Relaxed surfaces of Nd2Ni2Ga (Immm)

Miller indices refer to the conventional cell with roughly a = 4.3 Å, b = 5.4 Å, c = 8.5 Å. A slab's termination, or an adsorbate's site, needn't be the most stable one. Unless it was free, the lattice is the bulk crystal's, which may come from another functional.

A (001) slab (2 Ga, 4 Nd and 4 Ni atoms), relaxed in RPBE:
10
Lattice="4.3066 0 0 0 5.5297 0 0 0 23.3746" pbc="T T F"
Nd 0 0 7.92
Ni 2.153 1.321 9.386
Ni 2.153 4.209 9.386
Ga 0 2.765 9.515
Nd 0 0 11.322
Nd 2.153 2.765 12.052
Ga 2.153 0 13.859
Ni 0 1.444 13.989
Ni 0 4.086 13.989
Nd 2.153 2.765 15.454

A (001) slab with H added as an adsorbate (4 Ga, 1 H, 8 Nd and 8 Ni atoms), relaxed in RPBE with the first 12 atoms held:
21
Lattice="4.3066 5.5297 0 -4.3066 5.5297 0 0 0 23.3746" pbc="T T F"
Nd 0 0 6.67
Nd 0 5.53 6.67
Ni -2.153 4.209 8.136
Ni 2.153 4.209 8.136
Ni -2.153 6.851 8.136
Ni 2.153 6.851 8.136
Ga 0 2.765 8.265
Ga 0 8.295 8.265
Nd 0 0 10.072
Nd 0 5.53 10.072
Nd -2.153 2.765 10.802
Nd 2.153 2.765 10.802
Ga -2.144 5.513 12.587
Ga 2.145 5.513 12.586
Ni 0 1.343 12.676
Ni 0 6.978 12.671
Ni 0.001 9.624 12.723
Ni 0.001 4.065 12.881
Nd -2.117 2.747 14.224
Nd 2.119 2.749 14.224
H 0 3.83 14.53

A (001) slab with H added as an adsorbate (4 Ga, 1 H, 8 Nd and 8 Ni atoms), relaxed in RPBE with the first 12 atoms held:
21
Lattice="4.3066 5.5297 0 -4.3066 5.5297 0 0 0 23.3746" pbc="T T F"
Nd 0 0 6.67
Nd 0 5.53 6.67
Ni -2.153 4.209 8.136
Ni 2.153 4.209 8.136
Ni -2.153 6.851 8.136
Ni 2.153 6.851 8.136
Ga 0 2.765 8.265
Ga 0 8.295 8.265
Nd 0 0 10.072
Nd 0 5.53 10.072
Nd -2.153 2.765 10.802
Nd 2.153 2.765 10.802
Ni 0 1.407 12.636
Ni 0 4.123 12.636
Ga -2.153 5.53 12.639
Ga 2.153 5.53 12.639
Ni 0 6.967 12.698
Ni 0 9.622 12.698
Nd -1.916 2.765 14.282
Nd 1.916 2.765 14.282
H 0 2.765 15.662

A (001) slab with H added as an adsorbate (4 Ga, 1 H, 8 Nd and 8 Ni atoms), relaxed in RPBE with the first 12 atoms held:
21
Lattice="4.3066 5.5297 0 -4.3066 5.5297 0 0 0 23.3746" pbc="T T F"
Nd 0 0 6.67
Nd 0 5.53 6.67
Ni -2.153 4.209 8.136
Ni 2.153 4.209 8.136
Ni -2.153 6.851 8.136
Ni 2.153 6.851 8.136
Ga 0 2.765 8.265
Ga 0 8.295 8.265
Nd 0 0 10.072
Nd 0 5.53 10.072
Nd -2.153 2.765 10.802
Nd 2.153 2.765 10.802
Ga -2.153 5.542 12.606
Ga 2.153 5.513 12.584
Ni -0.047 1.419 12.683
Ni -0.052 4.105 12.678
Ni 0.047 6.949 12.683
Ni 0.052 9.635 12.678
Nd 2.153 8.274 14.215
Nd 2.153 2.77 14.251
H 2.153 2.784 16.372

A (001) slab with CH3 added as an adsorbate (1 C, 4 Ga, 3 H, 8 Nd and 8 Ni atoms), relaxed in RPBE with the first 12 atoms held:
24
Lattice="4.3066 5.5297 0 -4.3066 5.5297 0 0 0 23.3746" pbc="T T F"
Nd 0 0 6.67
Nd 0 5.53 6.67
Ni -2.153 4.209 8.136
Ni 2.153 4.209 8.136
Ni -2.153 6.851 8.136
Ni 2.153 6.851 8.136
Ga 0 2.765 8.265
Ga 0 8.295 8.265
Nd 0 0 10.072
Nd 0 5.53 10.072
Nd -2.153 2.765 10.802
Nd 2.153 2.765 10.802
Ni -0.006 1.408 12.632
Ni -0.007 4.135 12.635
Ga -2.162 5.535 12.631
Ga 2.151 5.533 12.63
Ni -0.004 6.977 12.683
Ni -0.004 9.613 12.688
Nd -1.902 2.776 14.289
Nd 1.873 2.777 14.288
C -0.018 2.782 16.278
H -0.075 1.758 16.7
H -0.859 3.344 16.747
H 0.856 3.255 16.783

A (001) slab with CH3 added as an adsorbate (1 C, 4 Ga, 3 H, 8 Nd and 8 Ni atoms), relaxed in RPBE with the first 12 atoms held:
24
Lattice="4.3066 5.5297 0 -4.3066 5.5297 0 0 0 23.3746" pbc="T T F"
Nd 0 0 6.67
Nd 0 5.53 6.67
Ni -2.153 4.209 8.136
Ni 2.153 4.209 8.136
Ni -2.153 6.851 8.136
Ni 2.153 6.851 8.136
Ga 0 2.765 8.265
Ga 0 8.295 8.265
Nd 0 0 10.072
Nd 0 5.53 10.072
Nd -2.153 2.765 10.802
Nd 2.153 2.765 10.802
Ga -2.158 5.513 12.592
Ga 2.149 5.547 12.592
Ni 0.051 1.418 12.677
Ni 0.05 4.113 12.677
Ni -0.061 6.947 12.674
Ni -0.06 9.644 12.674
Nd 2.147 2.765 14.198
Nd 2.142 8.295 14.263
C 2.116 8.289 16.756
H -1.598 3.593 17.178
H 2.535 7.352 17.168
H 1.094 8.389 17.168
